Relaxed point defects in Ba2HfOsO6 (Fm-3m)

Each is one defect in a periodic cell, named by the atoms that it adds and removes. Nearby atoms may have rearranged, and its site needn't be the most stable one. Unless it was free, the lattice is the bulk crystal's, which may come from another functional.

One O vacancy (Ba12Hf6O35Os6, net moment 12 μB), relaxed in r2SCAN:
59
Lattice="8.1867 4.0934 -4.0934 4.0934 -8.1867 -4.0934 -8.1867 4.0934 -4.0934" pbc="T T T"
O 4.194 0.002 -10.295
Ba 2.043 2.015 -10.257
O 4.084 -2.072 -8.19
O -0.058 -2.041 -8.185
O 8.145 -2.008 -8.184
O -2.021 0.021 -8.174
Os -0.012 -0.001 -8.185
O 2.02 -0.014 -8.22
Hf 4.101 0.003 -8.176
O 6.171 0.012 -8.165
Os 8.174 -0.001 -8.188
O 0 2.019 -8.189
O 4.097 2.076 -8.189
Hf 0.008 4.082 -8.19
O 2.078 4.071 -8.199
Os 4.08 4.094 -8.185
O 0.101 6.202 -8.189
O 4.083 -4.1 -6.166
O 0 0 -6.168
O 8.19 0.003 -6.169
Ba -2.042 2.042 -6.15
Ba 2.041 2.041 -6.152
O 4.052 4.091 -6.179
Ba -2.04 6.183 -6.183
O -0.057 -4.094 -6.133
O 8.145 -4.094 -6.097
Ba -2.034 -2.011 -6.094
Ba 2.052 -2.037 -6.135
Ba 6.134 -2.034 -6.134
O -4.089 -0.006 -6.11
O 4.094 0.002 -6.112
Ba 6.136 2.07 -6.109
O -4.152 4.092 -6.145
O -0.009 4.097 -6.115
Ba 2.05 6.108 -6.108
O 4.193 -6.205 -4.09
O 2.018 -4.131 -4.11
Hf 4.104 -4.096 -4.1
O 0.004 -2.077 -4.088
O 4.094 -2.019 -4.093
O -2.075 0.016 -4.055
Hf 0.011 0.006 -4.09
O 2.072 -0.013 -4.115
Os 4.082 -0.001 -4.092
O 6.114 0.033 -4.079
O -4.151 2.039 -4.093
O 4.052 2.004 -4.092
O -0.011 2.073 -4.087
Os -7.976 4.091 -4.091
Hf -4.007 4.093 -4.093
O -2.037 4.093 -4.093
Os -0.009 4.093 -4.093
O 1.969 4.093 -4.093
Hf 4.067 4.092 -4.092
O 6.052 4.093 -4.093
Ba 2.059 -2.092 -2.083
Ba 2.057 2.075 -2.075
O 0.1 -0.004 -1.982
Ba -2.046 2.001 -2.001
